Relaxed crystal structures

LiBaBi (P4/nmm), relaxed in r2SCAN+rVV10:
{"group": "P4/nmm", "origin": 2, "cell": {"a": 5.021, "c": 7.667}, "sites": [["Ba", "2c", 0.25, 0.25, 0.6871], ["Li", "2a", 0.75, 0.25, 0], ["Bi", "2c", 0.25, 0.25, 0.2115]]}

Li2BaSrBi2 (P-3m1), relaxed in r2SCAN+rVV10:
{"group": "P-3m1", "cell": {"a": 4.941, "c": 8.778}, "sites": [["Sr", "1a", 0, 0, 0], ["Ba", "1b", 0, 0, 0.5], ["Li", "2d", "1/3", "2/3", 0.7829], ["Bi", "2d", "1/3", "2/3", 0.2364]]}

Li2BaCaBi2 (P-3m1), relaxed in r2SCAN+rVV10:
{"group": "P-3m1", "cell": {"a": 4.909, "c": 8.33}, "sites": [["Ca", "1a", 0, 0, 0], ["Ba", "1b", 0, 0, 0.5], ["Li", "2d", "1/3", "2/3", 0.8314], ["Bi", "2d", "1/3", "2/3", 0.223]]}

Li3YBi2 (P-3m1), relaxed in r2SCAN+rVV10:
{"group": "P-3m1", "cell": {"a": 4.613, "c": 7.287}, "sites": [["Y", "1a", 0, 0, 0], ["Li", "1b", 0, 0, 0.5], ["Li", "2d", "1/3", "2/3", 0.6478], ["Bi", "2d", "1/3", "2/3", 0.2475]]}

Li2BaSrBi2 (P-6m2), relaxed in r2SCAN+rVV10:
{"group": "P-6m2", "cell": {"a": 4.933, "c": 17.661}, "sites": [["Sr", "2g", 0, 0, 0.1188], ["Ba", "2g", 0, 0, 0.3685], ["Bi", "1c", "1/3", "2/3", 0], ["Li", "1e", "2/3", "1/3", 0], ["Bi", "2i", "2/3", "1/3", 0.2374], ["Li", "2h", "1/3", "2/3", 0.2293], ["Bi", "1d", "1/3", "2/3", 0.5], ["Li", "1f", "2/3", "1/3", 0.5]]}

NaLiBa2Bi2 (P-6m2), relaxed in r2SCAN+rVV10:
{"group": "P-6m2", "cell": {"a": 5.185, "c": 8.928}, "sites": [["Ba", "2g", 0, 0, 0.2481], ["Bi", "1c", "1/3", "2/3", 0], ["Li", "1e", "2/3", "1/3", 0], ["Na", "1d", "1/3", "2/3", 0.5], ["Bi", "1f", "2/3", "1/3", 0.5]]}
